Relaxed structures from a DFT study of gaseous BCl(OH)2; name: chlorodihydroxyborane

They can include metastable forms and fragments. An ion may have rearranged or come apart. Learned potentials proposed many of the starting structures.

The neutral form of BCl(OH)2 (1 B, 1 Cl, 2 H and 2 O atoms, singlet), relaxed in ωB97X-D3(BJ):
6
pbc="F F F"
B 0.016 0.011 0.022
Cl -0.946 -0.661 -1.333
O 0.459 1.289 -0.018
H 0.207 1.756 -0.819
O 0.309 -0.752 1.101
H -0.046 -1.643 1.047

The cation of BCl(OH)2 (1 B, 1 Cl, 2 H and 2 O atoms, charge +1, doublet), relaxed in ωB97X-D3(BJ):
6
pbc="F F F"
B -0.135 -0.15 0.107
Cl -1.295 -1.436 1.03
O 1.09 -0.597 0.232
H 1.865 -0.151 -0.133
O -0.92 0.785 -0.368
H -0.605 1.549 -0.869
